Relaxed structures from a DFT study of a free-standing (101) film of 6 cation layers cut from rutile (P42/mnm) SnO2; with 1 × (O replaced by NH) on each face per 27 Å² cell

They can include metastable forms, forms that only their symmetry keeps from distorting, and reference structures, such as a clean host or a free molecule. Many lattices were held, and may come from another functional. Learned potentials proposed many of the starting structures, and made any amorphous part.

A film (2 H, 2 N, 22 O and 12 Sn atoms), relaxed in r2SCAN+rVV10:
38
Lattice="4.7479 0 0 0 5.7259 0 0 0 31" pbc="T T F"
H 3.493 1.868 7.024
N 3.93 1.493 7.87
O 3.194 4.344 8.039
Sn 2.533 0.28 8.882
Sn 4.576 3.156 8.909
O 1.451 1.992 9.634
O 0.886 4.868 9.594
O 3.312 0.491 10.743
O 3.83 3.338 10.784
Sn 2.334 2.147 11.511
Sn 0.031 5.014 11.511
O 0.914 0.946 12.333
O 1.462 3.819 12.324
O 3.268 2.254 13.365
O 3.84 5.123 13.361
Sn 4.73 1.066 14.177
Sn 2.383 3.929 14.174
O 0.908 2.736 14.972
O 1.456 5.597 14.972
O 3.831 1.195 16.027
O 3.282 4.057 16.027
Sn 2.357 0.001 16.822
Sn 0.009 2.863 16.824
O 1.467 1.669 17.638
O 0.895 4.538 17.634
O 3.288 0.12 18.666
O 3.837 2.973 18.675
Sn 2.406 1.778 19.488
Sn 4.709 4.646 19.488
O 1.457 3.454 20.215
O 0.939 0.575 20.256
O 3.261 1.924 21.405
O 3.827 4.799 21.366
Sn 0.159 0.787 22.117
Sn 2.204 3.636 22.09
O 0.821 2.449 22.959
N 1.558 5.299 23.128
H 1.123 4.925 23.976

A film (2 H, 2 N, 22 O and 12 Sn atoms), relaxed in r2SCAN+rVV10:
38
Lattice="4.7479 0 0 0 5.7259 0 0 0 30.6" pbc="T T F"
H 4.442 0.963 7.011
N 3.754 1.567 7.459
O 3.258 4.399 7.632
Sn 2.537 0.274 8.523
Sn 4.563 3.142 8.483
O 1.464 1.999 9.22
O 0.886 4.87 9.189
O 3.28 0.465 10.4
O 3.83 3.329 10.37
Sn 2.331 2.147 11.118
Sn 0.029 5.003 11.116
O 0.899 0.95 11.931
O 1.464 3.819 11.929
O 3.262 2.251 12.973
O 3.85 5.107 12.977
Sn 4.727 1.061 13.783
Sn 2.382 3.925 13.786
O 0.903 2.733 14.579
O 1.459 5.597 14.579
O 3.83 1.19 15.636
O 3.276 4.05 15.641
Sn 0.007 2.859 16.435
Sn 2.355 5.723 16.433
O 1.466 1.667 17.249
O 0.89 4.535 17.244
O 3.284 0.116 18.279
O 3.836 2.968 18.288
Sn 2.403 1.774 19.101
Sn 4.706 4.642 19.101
O 1.454 3.451 19.828
O 0.935 0.572 19.869
O 3.258 1.92 21.019
O 3.823 4.795 20.979
Sn 0.156 0.783 21.731
Sn 2.2 3.632 21.704
O 0.818 2.444 22.574
N 1.553 5.294 22.743
H 1.116 4.918 23.589

A film (2 H, 2 N, 22 O and 12 Sn atoms), relaxed in r2SCAN+rVV10:
38
Lattice="4.7479 0 0 0 5.7259 0 0 0 30.2" pbc="T T F"
H 4.448 0.965 7.005
N 3.76 1.569 7.453
O 3.263 4.4 7.627
Sn 2.542 0.276 8.518
Sn 4.568 3.144 8.478
O 1.471 2.001 9.213
O 0.891 4.873 9.182
O 3.285 0.466 10.395
O 3.837 3.33 10.365
Sn 2.337 2.15 11.112
Sn 0.035 5.006 11.109
O 0.903 0.953 11.923
O 1.473 3.823 11.919
O 3.266 2.251 12.967
O 3.859 5.107 12.97
Sn 4.734 1.063 13.774
Sn 2.388 3.928 13.777
O 0.905 2.739 14.564
O 1.469 5.602 14.569
O 3.843 1.188 15.629
O 3.279 4.051 15.634
Sn 2.36 0.001 16.424
Sn 0.014 2.861 16.42
O 1.485 1.682 17.228
O 0.893 4.538 17.231
O 3.278 0.11 18.275
O 3.847 2.967 18.278
Sn 2.41 1.784 19.089
Sn 4.711 4.64 19.086
O 0.911 0.597 19.803
O 1.463 3.459 19.833
O 3.266 1.917 21.015
O 3.845 4.788 20.984
Sn 0.169 0.787 21.68
Sn 2.194 3.645 21.72
O 0.89 2.388 22.572
N 1.386 5.22 22.744
H 2.073 0.097 23.195
